Relaxed structures from a DFT study of randomly placed Al vacancies in Al3Sc (Pm-3m); 12.0 per 100 lattice sites, or 16% of the Al sites

They can include metastable forms, forms that only their symmetry keeps from distorting, and reference structures, such as a clean host or a free molecule. Many lattices were held, and may come from another functional. Learned potentials proposed many of the starting structures, and made any amorphous part.

A periodic cell (131 Al and 52 Sc atoms), relaxed in PBEsol with the lattice free:
183
Lattice="0.0067 8.0542 -12.1911 0.0041 12.0862 8.1307 16.2147 0.0079 -0.0037" pbc="T T T"
Al 2.017 7.986 -10.184
Al 6.101 8.037 -10.162
Al 10.139 8.007 -10.169
Al 14.162 8.012 -10.205
Al 12.201 10.026 -10.168
Al 16.203 10.04 -10.185
Al 4.051 10.042 -10.144
Al 8.113 10.057 -10.142
Al 6.104 6.051 -8.156
Al 14.161 6.072 -8.122
Sc 4.066 8.032 -8.121
Sc 8.169 8.036 -8.106
Sc 12.113 8.003 -8.122
Sc 16.15 8.052 -8.149
Al 2 10.004 -8.127
Al 6.11 10.058 -8.099
Al 10.181 10.065 -8.11
Sc 0.01 12.007 -8.123
Sc 4.04 12.025 -8.117
Sc 8.156 12.118 -8.091
Sc 12.198 12.062 -8.149
Al 2.026 14.044 -8.122
Al 6.085 14.078 -8.096
Al 14.232 14.056 -8.15
Al 12.213 14.139 -6.151
Al 2.018 16.063 -6.152
Al 14.268 16.096 -6.164
Al 6.06 4.03 -6.076
Al 10.128 4.061 -6.091
Al 14.203 4.053 -6.084
Al 16.199 6.092 -6.061
Al 1.965 7.984 -6.15
Al 6.127 8.134 -6.077
Al 14.138 8.097 -6.071
Al 8.204 10.108 -6.099
Al 12.153 10.096 -6.071
Al 16.207 10.069 -6.065
Al 2.045 11.996 -6.07
Al 6.077 12.035 -6.125
Al 14.2 12.068 -6.08
Al 10.163 12.243 -6.089
Al 0.031 14.028 -6.059
Al 4.083 14.036 -6.09
Al 6.077 16.077 -6.108
Al 12.147 6.048 -6.038
Al 4.085 6.128 -6.02
Al 8.086 6.052 -6.043
Sc 8.193 15.937 -4.164
Sc 12.138 16.172 -4.209
Sc 12.156 3.999 -4.065
Sc 16.214 4.066 -4.066
Al 10.144 6.041 -4.063
Al 14.187 6.078 -4.051
Sc 8.141 8.09 -4.05
Sc 4.01 8.204 -4.1
Al 10.126 10.16 -4.066
Sc 8.072 12.221 -4.114
Al 14.196 14.124 -4.095
Sc 0.028 16.086 -4.085
Sc 4.055 16.055 -4.081
Al 2.006 18.107 -4.128
Al 10.105 18.095 -4.119
Sc 12.177 20.054 -4.113
Sc 16.22 20.111 -4.08
Sc 8.104 4.036 -4.033
Sc 4.041 4.074 -4.042
Al 2.029 6.128 -4.033
Al 6.069 6.092 -4.032
Sc 12.147 8.103 -4.009
Sc 16.207 8.132 -4.044
Al 6.129 10.114 -4.04
Al 14.168 10.122 -4.02
Sc 0.072 11.998 -3.952
Sc 4.161 12.108 -4.026
Sc 12.114 12.198 -4.034
Al 2.077 14.034 -4.033
Al 6.101 18.049 -4.045
Al 0.028 1.998 -2.057
Al 12.136 1.957 -2.067
Al 2.015 4.106 -2.068
Al 6.112 16.053 -2.064
Al 10.142 16.072 -2.074
Al 14.165 16.063 -2.069
Al 12.165 18.071 -2.079
Al 16.179 18.089 -2.059
Al 4.018 2.046 -2.03
Al 8.127 2.016 -2.032
Al 10.15 4.001 -2.033
Al 14.195 4.031 -2.04
Al 6.06 4.065 -2.015
Al 0.034 6.11 -1.998
Al 8.142 6.052 -2.013
Al 12.186 6.058 -2.016
Al 6.054 8.014 -2.023
Al 10.132 8.112 -2.022
Al 14.228 8.108 -1.974
Al 1.989 8.197 -2.033
Al 4.091 10.072 -2.006
Al 8.038 10.127 -2.024
Al 12.158 10.152 -1.996
Al 2.15 12.09 -1.991
Al 10.044 12.095 -2.02
Al 14.176 12.182 -2.046
Al 4.112 14.129 -1.974
Al 8.115 14.127 -1.999
Al 2.034 16.111 -2.028
Al 4.05 18.1 -2.046
Al 8.167 18.089 -2.045
Al 14.185 1.961 -0.054
Sc 0.057 12.154 -0.102
Al 2.014 2.018 -0.002
Al 6.079 2.01 -0.002
Al 10.147 1.987 0.039
Sc 0.007 4.035 -0.022
Sc 8.117 4.028 0.012
Sc 12.18 4.008 -0.003
Sc 4.03 4.059 -0.008
Al 6.064 6.041 -0.003
Al 10.162 6.05 0.001
Al 14.218 6.053 0.029
Sc 3.983 7.99 -0.015
Sc 8.108 8.055 0.024
Sc 12.198 8.113 0.034
Al 2.033 10.09 0.007
Al 6.065 10.068 -0.01
Al 14.229 10.134 -0.014
Sc 4.08 12.102 0.032
Sc 8.099 12.11 0.038
Sc 12.132 12.116 -0.007
Al 6.094 14.12 0.009
Al 10.134 14.15 -0.029
Al 14.181 14.128 -0.03
Al 2.065 14.163 -0.005
Sc 8.112 16.142 0.029
Sc 4.039 16.199 0.047
Sc 12.161 16.152 0.019
Sc 16.2 16.179 -0.005
Sc 0.052 8.033 0.103
Al 10.132 10.099 0.051
Al 16.198 10.12 1.949
Al 2.018 4.032 2.002
Al 6.079 4.02 2.048
Al 10.161 4.047 2.046
Al 14.206 3.963 2.021
Al 4.037 6.014 2.045
Al 12.207 6.077 2.044
Al 6.032 8.06 2.028
Al 3.986 10.041 2.024
Al 2.02 12.101 2.035
Al 6.063 12.088 2.025
Al 14.219 12.07 1.962
Al 12.152 14.068 2.02
Al 16.219 14.147 1.97
Al 3.999 14.154 2.037
Al 0.026 5.989 2.066
Al 8.123 6.045 2.063
Al 10.172 8.084 2.073
Al 8.095 10.072 2.058
Al 10.142 12.1 2.082
Al 8.163 14.11 2.069
Sc 16.208 8.055 3.957
Sc 12.331 8.212 3.964
Sc 16.183 12.092 3.997
Al 10.211 6.102 4.09
Sc 4.019 8.026 4.055
Sc 8.108 8.035 4.094
Al 6.048 10.046 4.058
Al 1.981 10.089 4.076
Al 10.138 10.077 4.103
Sc 12.255 11.92 4.054
Sc 4.038 12.104 4.06
Sc 8.079 12.072 4.077
Al 2.015 14.118 4.057
Al 6.097 14.115 4.078
Al 14.168 14.07 4.052
Al 16.146 10.049 6.043
Al 8.142 10.013 6.092
Al 4.012 10.058 6.081
Al 6.048 12.058 6.095
Al 10.147 12.074 6.065
Al 14.255 12.081 6.077
Sc 4.043 12.079 8.124
Sc 8.098 12.068 8.109

A periodic cell (131 Al and 52 Sc atoms), relaxed in PBEsol with the lattice free:
183
Lattice="-12.197 -8.1245 -4.0244 -8.12 4.0505 12.063 -4.0619 12.1838 -8.0542" pbc="T T T"
Al -12.277 6.099 -10.034
Al -10.202 8.096 -10.047
Sc -16.219 4.094 -8.134
Al -6.084 10.161 -8.067
Al -14.223 -2.018 -8.009
Sc -12.225 4.075 -8.02
Al -14.172 6.108 -8.017
Al -10.181 6.1 -7.983
Sc -8.132 8.092 -8.04
Sc -12.17 8.169 -8.002
Al -16.21 2.044 -6.075
Al -18.271 4.101 -6.079
Al -16.266 6.113 -6.094
Al -4.058 10.138 -6.054
Al -6.1 12.196 -6.058
Al -14.266 -0.004 -6.032
Al -10.193 -0.042 -6.016
Al -12.215 2.036 -6.033
Al -8.175 2.014 -6.024
Al -14.229 4.049 -6.025
Al -10.182 4.072 -5.994
Al -8.13 6.071 -5.996
Al -6.114 8.107 -5.997
Al -14.191 8.164 -6.028
Al -10.154 8.191 -5.958
Al -8.133 10.127 -6.03
Al -12.173 6.165 -5.945
Al -14.181 -2.055 -4.055
Al -18.254 2.032 -4.112
Sc -16.297 8.143 -4.073
Sc -12.172 -8.102 -4.009
Al -10.245 -2.061 -3.989
Sc -16.241 -0.014 -4.031
Sc -12.225 0.038 -4.035
Sc -8.133 -0.009 -3.998
Al -10.178 2.038 -3.992
Al -6.069 2.009 -4.011
Al -14.223 2.054 -3.952
Sc -8.124 4.002 -3.983
Sc -16.229 4.084 -4.027
Sc -12.231 4.093 -3.958
Sc -4.036 4.053 -4.039
Al -18.288 6.107 -4.036
Al -6.111 6.068 -3.986
Al -14.237 6.151 -4.014
Sc -4.08 8.094 -4.036
Al -6.076 10.158 -4.019
Sc -8.128 12.147 -4.048
Al -10.148 6.078 -3.947
Sc -8.145 8.115 -3.929
Sc -12.082 8.23 -3.852
Sc -12.336 -4.329 -3.693
Al -16.183 -2.052 -1.999
Al -12.19 -2.016 -2.047
Al -8.146 -1.993 -1.971
Al -14.213 -0.007 -2.018
Al -6.076 0.003 -1.992
Al -10.202 0.061 -2.011
Al -16.245 2.03 -2.03
Al -3.96 2.033 -2.035
Al -12.168 2.059 -1.976
Al -6.06 3.986 -1.998
Al -18.244 4.055 -2.037
Al -10.196 4.101 -2.005
Al -1.985 4.073 -1.965
Al -8.09 6.009 -1.97
Al -20.331 6.09 -2.037
Al -16.23 6.102 -2.002
Al -4.129 6.074 -1.995
Al -14.266 8.105 -2.035
Al -18.318 8.153 -2.038
Al -16.295 10.144 -2.039
Al -8.13 10.169 -2.009
Al -10.138 12.1 -2.049
Al -14.209 -6.063 -0.147
Sc -12.142 -4.053 -0.096
Sc -12.161 8.098 -0.14
Sc -8.112 8.108 -0.094
Al -10.14 10.139 -0.055
Al -10.151 14.179 -0.077
Sc -16.29 -4.045 0.033
Al -14.217 -2.048 -0.014
Al -10.133 -1.96 0.021
Sc -16.241 0.005 -0.015
Sc -12.2 0.002 -0.014
Sc -4.035 -0.015 -0.02
Sc -8.104 0.058 -0.009
Al -18.276 2.034 -0.004
Al -6.023 2.005 -0.011
Al -14.191 2.058 -0.035
Sc -8.103 3.929 -0.019
Sc -20.306 4.05 -0.021
Sc -4.018 4.036 0.037
Sc -16.249 4.061 -0.01
Sc -12.219 4.131 0
Al -22.367 6.081 0
Al -18.3 6.119 0.02
Al -14.285 6.143 0.027
Al -6.092 6.056 0.025
Sc -20.355 8.108 -0.026
Sc -16.314 8.136 -0.015
Al -14.252 10.109 -0.013
Sc -12.19 12.082 -0.021
Sc -8.084 12.188 -0.012
Al -6.08 -2.019 0.074
Al -10.09 6.007 0.082
Al -14.223 -4.063 1.934
Al -10.144 8.138 1.93
Al -12.169 -2.024 1.978
Al -18.28 -0.039 1.993
Al -14.235 -0.006 1.99
Al -10.141 0.03 1.998
Al -20.329 2.033 2.023
Al -16.265 2.037 2.012
Al -12.16 2.046 1.993
Al -8.076 2.014 2.041
Al -4.103 1.998 2.034
Al -10.119 3.983 2.033
Al -22.357 4.077 2.005
Al -18.294 4.103 2.011
Al -14.242 4.095 1.989
Al -6.071 4.087 2.043
Al -20.403 6.082 2.008
Al -12.192 6.145 1.971
Al -18.364 8.147 2.009
Al -14.247 8.105 1.97
Al -6.084 8.104 1.954
Al -16.31 10.117 1.997
Al -8.092 10.125 1.959
Al -14.228 12.16 1.99
Al -10.148 12.16 1.979
Al -12.171 14.171 1.965
Sc -16.287 -4.046 3.935
Al -14.264 -2.026 3.92
Sc -8.02 -0.171 3.906
Al -10.071 6.116 3.884
Al -18.323 -2.009 4.017
Al -10.16 -2.043 4.012
Sc -20.323 0.012 3.994
Sc -16.276 0.014 4.023
Sc -12.196 -0.015 4.003
Al -14.2 2.03 4.014
Al -10.144 1.994 4.046
Al -6.083 1.964 4.001
Sc -20.349 4.059 4.029
Sc -16.266 4.056 4.025
Sc -12.161 4.124 4.023
Al -18.338 6.09 3.994
Al -14.245 6.094 4.002
Al -6.125 6.135 3.961
Sc -16.292 8.093 4.013
Sc -12.184 8.1 3.977
Sc -8.115 8.16 3.988
Al -14.222 10.122 3.964
Al -10.162 10.152 3.962
Sc -12.192 12.157 4.006
Al -18.31 2.032 4.052
Sc -8.089 4.003 4.101
Al -18.298 -4.088 5.987
Al -20.351 -2.008 6.036
Al -16.26 -2.027 5.998
Al -10.128 -0.077 6.001
Al -14.228 -0.021 6.036
Al -8.112 1.9 5.999
Al -16.246 2.022 6.045
Al -12.145 2.038 6.015
Al -4.049 2.02 6
Al -14.202 4.06 6.026
Al -8.104 6.09 5.969
Al -14.224 8.092 6.03
Al -10.152 8.057 5.988
Al -12.174 10.102 5.995
Al -18.374 0.011 6.109
Sc -8.108 4.042 7.937
Al -18.25 -2.061 8.015
Sc -12.197 -0.03 8.036
Al -14.215 1.986 8.037
Al -10.144 2.007 8.004
Sc -12.158 4.056 8.014
Al -10.116 6.093 7.969
Sc -16.286 0.007 8.057
Al -12.187 2 10.049
Al -10.119 4.042 9.998

A periodic cell (131 Al and 52 Sc atoms), relaxed in PBEsol with the lattice free:
183
Lattice="-4.0518 12.1272 -0.0024 -0.0088 0.0003 -16.2385 -16.2061 -4.042 -0.0087" pbc="T T T"
Al -14.196 -2.044 -16.214
Sc -16.255 -0.02 -16.204
Sc -8.111 0.033 -16.24
Al -6.072 2.059 -16.222
Sc -12.161 4.035 -16.235
Sc -16.211 4.066 -16.211
Sc -4.006 4.094 -16.213
Al -14.118 6.05 -16.215
Sc -8.189 8.033 -16.204
Sc -4.085 8.039 -16.208
Sc -16.169 8.061 -16.21
Sc -12.081 8.062 -16.224
Sc -4.079 12.086 -16.233
Al -10.152 0.061 -14.252
Al -12.126 -2.002 -14.223
Al -8.129 -2.01 -14.214
Al -14.197 0.002 -14.226
Al -6.091 -0.04 -14.208
Al -2.054 0.024 -14.225
Al -4.025 2.033 -14.214
Al -16.244 2.058 -14.207
Al -8.083 2.056 -14.216
Al -18.259 4.041 -14.183
Al -14.194 4.039 -14.202
Al -10.121 4.062 -14.206
Al -6.045 4.072 -14.195
Al -12.157 6.033 -14.191
Al -8.114 6.065 -14.176
Al -4.067 6.088 -14.179
Al -18.196 8.053 -14.233
Al -8.129 10.087 -14.175
Al -4.091 10.112 -14.232
Al -6.124 8.045 -14.145
Al -10.146 8.078 -14.144
Sc -16.195 -4.009 -12.266
Al -14.191 -2.006 -12.203
Al -10.13 -2.02 -12.219
Sc -16.242 0.007 -12.238
Sc -12.168 0.004 -12.189
Sc -8.135 0.018 -12.209
Sc -4.072 -0.037 -12.156
Al -14.191 2.025 -12.207
Al -10.151 2.033 -12.227
Al -6.074 2.003 -12.181
Al -2.051 1.991 -12.225
Sc -16.223 4.046 -12.188
Sc -12.147 4.039 -12.166
Sc -8.1 4.038 -12.161
Sc -4.053 4.026 -12.17
Al -14.175 6.043 -12.215
Al -18.228 6.087 -12.212
Al -2.05 6.05 -12.198
Sc -16.187 8.094 -12.22
Sc -12.161 8.078 -12.179
Al -6.083 10.126 -12.177
Al -10.116 6.078 -12.149
Al -6.092 6.081 -12.148
Sc -4.06 8.11 -12.143
Al -10.167 10.113 -12.13
Sc -8.134 8.135 -12.048
Al -16.238 -2.031 -10.21
Al -8.093 -2.007 -10.158
Al -2.015 -0.06 -10.181
Al -10.142 -0.025 -10.161
Al -16.237 2.032 -10.172
Al -12.174 2.006 -10.167
Al -8.091 2.001 -10.158
Al -14.213 4.044 -10.16
Al -2.043 4.006 -10.185
Al -16.265 6.064 -10.196
Al -12.138 6.075 -10.154
Al -4.057 6.076 -10.151
Al -18.26 8.099 -10.175
Al -14.168 8.085 -10.193
Al -4.021 10.132 -10.192
Al -12.167 -2.019 -10.143
Al -6.071 -0.078 -10.124
Al -14.21 0.014 -10.137
Al -4.044 1.972 -10.148
Al -10.123 4.04 -10.142
Al -6.073 4.05 -10.145
Al -8.094 6.089 -10.131
Sc -8.131 8.285 -8.319
Al -2.043 6.035 -8.164
Al -6.095 6.101 -8.157
Sc -16.21 8.099 -8.151
Sc -12.137 8.104 -8.152
Sc -4.081 8.094 -8.178
Al -14.25 -2.047 -8.139
Al -10.122 -2.021 -8.077
Sc -16.243 -0.025 -8.149
Sc -12.179 -0.03 -8.085
Sc -8.109 -0.006 -8.124
Sc -3.967 -0.009 -8.112
Sc -0.083 -0.017 -8.109
Al -14.204 2 -8.059
Al -10.136 2.012 -8.119
Al -6.039 1.984 -8.086
Sc -12.168 4.045 -8.131
Sc -8.104 4.03 -8.138
Sc -4.026 3.986 -8.117
Sc -16.218 4.052 -8.14
Al -18.267 6.068 -8.115
Al -14.184 6.076 -8.149
Al -10.11 6.119 -8.127
Al -18.241 3.996 -6.159
Al -10.1 8.139 -6.164
Al -6.102 8.095 -6.168
Al -16.204 -2.014 -6.081
Al -10.15 -0.018 -6.066
Al -6.069 -0.002 -6.131
Al -16.215 2.011 -6.098
Al -12.17 2.012 -6.095
Al -8.089 2.017 -6.086
Al -10.119 4.038 -6.095
Al -14.186 4.107 -6.081
Al -6.098 4.081 -6.126
Al -1.974 4.07 -6.059
Al -4.063 6.021 -6.111
Al -16.208 6.1 -6.099
Al -12.174 6.082 -6.094
Al -8.087 6.1 -6.137
Al -18.226 8.11 -6.099
Al -14.184 8.1 -6.096
Al -12.105 10.107 -6.119
Al -8.07 10.142 -6.11
Al -2.006 0.028 -6.044
Al -4.062 10.086 -6.048
Al -14.18 -2.058 -4.088
Sc -12.184 -0.004 -4.093
Sc -8.098 -0.01 -4.084
Sc -4.074 0.034 -4.072
Al -14.208 2.059 -4.059
Al -2.048 2.053 -4.059
Sc -16.223 4.048 -4.069
Sc -12.131 4.037 -4.067
Sc -4.101 4.025 -4.094
Sc -8.06 4.065 -4.071
Al -10.111 6.089 -4.099
Sc -4.046 7.991 -4.089
Sc -12.147 8.098 -4.077
Sc -8.107 8.096 -4.086
Al -10.118 10.13 -4.068
Al -10.126 -2.044 -4.045
Sc -16.17 -0.009 -4.036
Al -10.092 2.02 -4.028
Al -18.231 6.016 -4.042
Sc -16.189 8.045 -4.032
Al -6.083 10.069 -4.019
Sc -4.052 12.103 -4.032
Al -16.207 -2.066 -2.004
Al -12.148 -2.037 -2.047
Al -8.114 -2.018 -2.035
Al -14.153 -0.005 -2.04
Al -6.109 0.031 -2.049
Al -2.052 -0.041 -2.018
Al -16.273 2.029 -1.998
Al -12.139 2.022 -2.013
Al -8.113 2.041 -2.029
Al -4.051 2.039 -2.034
Al -18.244 4.003 -2.02
Al -14.165 4.047 -2.037
Al -6.059 4.046 -2.039
Al -10.107 4.106 -2.033
Al -2.036 4.083 -2.032
Al -16.165 6.047 -1.994
Al -12.147 6.056 -2.043
Al -8.06 6.081 -2.038
Al -4.064 6.066 -2.045
Al -14.147 8.042 -2
Al -18.221 8.057 -2.02
Al -10.133 8.116 -2.042
Al -6.1 8.051 -2.034
Al -8.149 10.092 -2.03
Al -10.083 -2.026 -0.022
Sc -12.158 -0.001 -0.015
Sc -4.096 -0.017 -0.003
Al -14.225 2.021 -0.021
Al -2.063 2.01 -0.028
Al -10.111 2.063 -0.05
Sc -8.071 4.093 -0.006
Al -18.236 6.028 -0.048
Al -6.147 10.042 -0.022
